Relaxed structures from a DFT study of an adlayer of C2H5 on Ni(111)

They can include metastable forms and reference structures, such as a clean host or a free molecule. Learned potentials proposed many of the starting structures, and made any amorphous part.

A slab (C18H45Ni64, net moment 36.5 μB), relaxed in rev-vdW-DF2 with the first 32 atoms held:
127
Lattice="9.8909 0 0 -4.9455 8.5658 0 0 0 22.5" pbc="T T F"
Ni 0 0 6
Ni 2.473 0 6
Ni 4.946 0 6
Ni 7.418 0 6
Ni -1.236 2.141 6
Ni 1.236 2.141 6
Ni 3.709 2.141 6
Ni 6.182 2.141 6
Ni -2.473 4.283 6
Ni 0 4.283 6
Ni 2.473 4.283 6
Ni 4.946 4.283 6
Ni -3.709 6.424 6
Ni -1.236 6.424 6
Ni 1.236 6.424 6
Ni 3.709 6.424 6
Ni 0 1.428 8.019
Ni 2.473 1.428 8.019
Ni 4.946 1.428 8.019
Ni 7.418 1.428 8.019
Ni -1.236 3.569 8.019
Ni 1.236 3.569 8.019
Ni 3.709 3.569 8.019
Ni 6.182 3.569 8.019
Ni -2.473 5.71 8.019
Ni 0 5.71 8.019
Ni 2.473 5.71 8.019
Ni 4.946 5.71 8.019
Ni -3.709 7.852 8.019
Ni -1.236 7.852 8.019
Ni 1.236 7.852 8.019
Ni 3.709 7.852 8.019
Ni 1.235 0.716 10.001
Ni 3.724 0.719 10.001
Ni 6.205 0.694 10.009
Ni 8.668 0.686 10.03
Ni 0.017 2.859 10.012
Ni 4.944 2.862 10.033
Ni 7.426 2.851 9.981
Ni -1.233 4.982 10.005
Ni 6.165 5.011 10.047
Ni -2.475 7.123 10.004
Ni 0.019 7.129 10.024
Ni 2.494 2.87 10.058
Ni 1.25 4.993 10.083
Ni 3.711 5 10.106
Ni 2.493 7.125 10.099
Ni 4.954 7.135 10.104
Ni 6.199 2.128 11.943
Ni -2.442 8.555 11.93
Ni -1.207 2.138 11.956
Ni 1.253 2.15 12
Ni 7.409 4.261 11.975
Ni -1.213 6.394 11.969
Ni -0.003 8.549 11.995
Ni 7.442 0.043 12.121
Ni 0.076 0.074 12.125
Ni 3.732 2.061 12.098
Ni 4.983 4.23 12.124
Ni -0.071 4.263 12.078
Ni 1.193 6.438 12.12
Ni 2.453 4.259 12.179
Ni 3.766 6.415 12.184
Ni -3.598 6.472 12.178
H 1.658 1.895 13.731
H 6.897 2.193 13.709
H 5.022 0.203 13.777
C 1.035 0.956 13.783
C 4.376 1.121 13.815
C 7.507 1.267 13.77
H 8.545 1.665 13.795
H 7.01 4.247 13.838
H -1.588 5.875 13.805
C -2.305 6.725 13.844
H -1.661 7.616 13.777
H 1.822 0.199 13.866
H 5.106 1.924 13.91
C 5.903 4.203 13.913
H 0.265 3.04 14.013
H 3.412 3.045 14.019
C -0.343 3.936 14.012
H 5.597 5.244 13.999
H 5.304 7.151 13.997
H 1.87 7.627 14.038
H 3.773 7.947 13.975
C 2.814 3.948 14.107
H 0.346 4.775 14.075
H 3.53 4.765 14.122
H 1.901 5.891 14.107
C 1.235 6.75 14.057
C 4.229 6.958 14.051
C 7.238 0.744 15.199
C 0.387 1.011 15.172
C 3.666 1.053 15.171
C -1.216 3.909 15.243
H 3.079 0.155 15.34
H -0.27 1.862 15.337
H 7.99 3.067 15.275
C 5.605 3.542 15.261
C -2.861 6.741 15.277
C 0.374 6.811 15.294
H -0.292 7.667 15.338
H 9.7 0.122 15.402
H 6.175 0.577 15.376
H 3.002 1.894 15.352
H 6.017 2.546 15.396
C 2.082 3.911 15.442
H -1.808 4.803 15.418
C 3.943 6.407 15.449
H 4.542 3.475 15.48
H -0.228 5.923 15.477
H 6.416 5.878 15.524
H -3.466 7.621 15.491
H 2.801 8.382 15.452
H 1.43 3.048 15.585
H 1.49 4.797 15.674
H 4.416 5.449 15.669
H 2.882 6.303 15.679
H 1.175 1.078 15.941
H 4.417 1.092 15.982
H 7.578 1.473 15.952
H -2.031 6.755 16.002
H -0.552 3.809 16.126
H 6.056 4.147 16.07
H 2.842 3.855 16.247
H 1.042 6.915 16.174
H 4.354 7.105 16.204

A slab (C18H45Ni64, net moment 37.3 μB), relaxed in rev-vdW-DF2 with the first 32 atoms held:
127
Lattice="9.8909 0 0 -4.9455 8.5658 0 0 0 22.5" pbc="T T F"
Ni 0 0 6
Ni 2.473 0 6
Ni 4.946 0 6
Ni 7.418 0 6
Ni -1.236 2.141 6
Ni 1.236 2.141 6
Ni 3.709 2.141 6
Ni 6.182 2.141 6
Ni -2.473 4.283 6
Ni 0 4.283 6
Ni 2.473 4.283 6
Ni 4.946 4.283 6
Ni -3.709 6.424 6
Ni -1.236 6.424 6
Ni 1.236 6.424 6
Ni 3.709 6.424 6
Ni 0 1.428 8.019
Ni 2.473 1.428 8.019
Ni 4.946 1.428 8.019
Ni 7.418 1.428 8.019
Ni -1.236 3.569 8.019
Ni 1.236 3.569 8.019
Ni 3.709 3.569 8.019
Ni 6.182 3.569 8.019
Ni -2.473 5.71 8.019
Ni 0 5.71 8.019
Ni 2.473 5.71 8.019
Ni 4.946 5.71 8.019
Ni -3.709 7.852 8.019
Ni -1.236 7.852 8.019
Ni 1.236 7.852 8.019
Ni 3.709 7.852 8.019
Ni 1.24 0.716 9.981
Ni 3.718 0.721 10.026
Ni 6.161 0.727 10.046
Ni 8.658 0.728 9.998
Ni 0.014 2.854 10.04
Ni -1.223 4.981 10.041
Ni 1.264 4.985 10.029
Ni -2.476 7.115 10.008
Ni 0.003 7.137 10.01
Ni 4.939 7.107 10.039
Ni 2.49 7.151 10.01
Ni 4.945 2.845 10.059
Ni 2.496 2.886 10.071
Ni 7.42 2.852 10.092
Ni 3.689 5.013 10.062
Ni 6.196 4.988 10.061
Ni 4.894 4.288 11.947
Ni 1.264 6.424 11.941
Ni -2.474 8.55 11.925
Ni 4.93 8.561 11.945
Ni 7.412 0.062 11.962
Ni 1.27 2.128 11.999
Ni 0.114 4.262 12.027
Ni -1.192 6.395 12.006
Ni -1.157 2.103 12.104
Ni 3.659 2.087 12.128
Ni -2.382 4.299 12.127
Ni -3.73 6.472 12.105
Ni -0.027 8.478 12.11
Ni 6.184 2.128 12.158
Ni 3.601 6.53 12.241
Ni 2.537 4.386 12.681
H 5.12 4.336 13.567
H -0.041 4.72 13.741
H 1.511 7.598 13.739
H -3.332 8.557 13.71
H 7.828 0.113 13.791
H 1.417 2.019 13.807
H -1.398 6.548 13.778
C -0.808 7.504 13.832
C 2.61 7.593 13.811
C -3.965 7.654 13.759
H 4.898 8.086 13.781
C 2.537 2.018 13.867
C 4.136 4.767 13.941
H -1.576 8.275 13.887
H 5.177 0.818 13.967
H 2.765 3.078 14.049
C 1.064 4.797 13.988
H 6.611 5.432 14.005
H 4.338 5.847 13.973
C 5.666 1.79 14.062
C -0.885 2.111 14.055
H 7.933 2.271 14.103
H 4.844 2.504 14.098
H -0.417 3.086 14.084
H 6.665 3.681 14.099
C -2.612 4.579 14.079
H 1.175 5.877 14.053
C 2.854 1.361 15.219
C -3.724 7.117 15.179
C 2.908 7.099 15.223
C -0.164 7.483 15.229
H 0.633 1.179 15.335
C -0.44 1.334 15.267
H 2.465 0.356 15.36
H 8.979 0.365 15.389
H 3.923 1.309 15.415
C 6.349 1.794 15.432
C 1.198 4.227 15.406
C 4.3 4.303 15.416
C -1.849 4.671 15.383
H 2.487 6.111 15.387
H 5.652 6.185 15.409
H 0.421 6.593 15.45
H -2.665 6.937 15.358
H 0.484 8.334 15.425
H 0.796 3.221 15.507
H -1.162 5.51 15.451
H 3.964 7.047 15.474
H 7.061 0.978 15.564
H 3.905 3.313 15.646
H -1.292 3.77 15.636
H 6.868 2.716 15.7
H 5.37 4.252 15.656
H 2.223 4.184 15.758
H -4.055 7.851 15.931
H 2.411 1.968 16.027
H -0.954 7.533 15.999
H 2.436 7.758 15.97
H 0.652 4.85 16.132
H 3.865 5.011 16.129
H 5.578 1.664 16.218
H -0.728 1.911 16.171
H -2.579 4.819 16.205

A slab (C20H50Ni64, net moment 36.9 μB), relaxed in rev-vdW-DF2 with the first 32 atoms held:
134
Lattice="9.8909 0 0 -4.9455 8.5658 0 0 0 22.5" pbc="T T F"
Ni 0 0 6
Ni 2.473 0 6
Ni 4.946 0 6
Ni 7.418 0 6
Ni -1.236 2.141 6
Ni 1.236 2.141 6
Ni 3.709 2.141 6
Ni 6.182 2.141 6
Ni -2.473 4.283 6
Ni 0 4.283 6
Ni 2.473 4.283 6
Ni 4.946 4.283 6
Ni -3.709 6.424 6
Ni -1.236 6.424 6
Ni 1.236 6.424 6
Ni 3.709 6.424 6
Ni 0 1.428 8.019
Ni 2.473 1.428 8.019
Ni 4.946 1.428 8.019
Ni 7.418 1.428 8.019
Ni -1.236 3.569 8.019
Ni 1.236 3.569 8.019
Ni 3.709 3.569 8.019
Ni 6.182 3.569 8.019
Ni -2.473 5.71 8.019
Ni 0 5.71 8.019
Ni 2.473 5.71 8.019
Ni 4.946 5.71 8.019
Ni -3.709 7.852 8.019
Ni -1.236 7.852 8.019
Ni 1.236 7.852 8.019
Ni 3.709 7.852 8.019
Ni 3.705 0.714 10
Ni 6.197 0.725 9.979
Ni 7.418 2.849 10.019
Ni 0.005 2.861 10.01
Ni 2.473 2.865 10.003
Ni 4.954 2.879 10.049
Ni -1.225 5.008 10.034
Ni 6.174 4.991 10.05
Ni -2.468 7.125 10.031
Ni 0.015 7.108 10.042
Ni 2.467 7.131 10.026
Ni 1.224 0.699 10.067
Ni 8.689 0.704 10.054
Ni 1.252 4.993 10.079
Ni 3.718 4.985 10.074
Ni 4.95 7.157 10.056
Ni 0.027 8.564 11.903
Ni 7.46 0.012 11.981
Ni -1.188 2.111 11.995
Ni 1.233 2.12 12.001
Ni 3.702 2.161 11.977
Ni -2.471 4.318 11.991
Ni -3.725 6.453 12.039
Ni 3.721 6.468 11.979
Ni -2.498 8.526 12.004
Ni 6.14 2.165 12.067
Ni 2.482 4.213 12.14
Ni -0.033 4.282 12.064
Ni -1.262 6.457 12.146
Ni 1.278 6.379 12.184
Ni 5.011 4.33 12.291
Ni 0.03 0.054 12.635
C 6.148 0.7 13.527
C -1.199 3.525 13.547
H 3.279 1.905 13.627
H 8.404 2.425 13.67
C 2.568 2.811 13.657
H -2.179 4.062 13.732
H 7.14 0.256 13.777
H 1.583 2.257 13.758
H 0.39 8.56 13.775
H 6.076 6.025 13.926
H 3.036 6.866 13.942
C 5.94 2.02 14.017
C 2.082 6.298 14.025
H -0.239 7.001 14.017
C -1.32 7.183 13.989
H -1.462 8.28 13.969
H 2.376 5.248 14.091
C 5.38 5.166 14.08
H 4.398 5.631 14.238
H 4.961 2.252 14.425
H 6.752 2.519 14.535
C 0.105 0.019 14.721
H 0.234 4.693 14.698
H 5.105 7.483 14.722
C -0.342 3.772 14.776
H 2.25 0.564 14.885
H 0.346 2.938 14.89
C 2.832 3.366 15.069
H 3.57 4.162 15.068
H 2.93 8.506 15.184
C -1.893 6.653 15.284
C 5.807 4.554 15.425
H -1.678 5.596 15.426
C 1.49 6.672 15.393
H -2.966 6.801 15.391
C 1.32 0.582 15.452
H 8.604 1.505 15.51
H 1.93 3.777 15.535
H 6.856 4.243 15.462
H 1.145 7.712 15.476
C 8.778 0.418 15.557
H 3.196 2.571 15.739
H 5.215 3.696 15.749
H -0.945 3.808 15.705
H 0.651 6.041 15.706
H 1.141 1.613 15.781
H -1.416 7.189 16.126
H 5.688 5.325 16.208
H 2.276 6.538 16.158
H 1.503 0.012 16.379
H 4.455 0.684 16.508
C 8.891 0.018 17.043
H 4.247 7.528 17.144
H 5.896 1.425 17.226
H 7.918 0.136 17.543
C 4.901 1.014 17.46
H 3.413 4.887 17.476
H -0.269 0.63 17.59
H 4.284 1.839 17.845
H 0.649 7.602 18.077
C 0.038 8.432 18.463
C 3.458 4.825 18.573
H 5.504 4.067 18.664
H -0.961 8.028 18.689
H 5.383 5.833 18.785
H 2.969 3.884 18.869
H 2.854 5.653 18.976
C 4.898 4.888 19.076
H 5.431 0.195 19.413
H 4.944 4.818 20.172
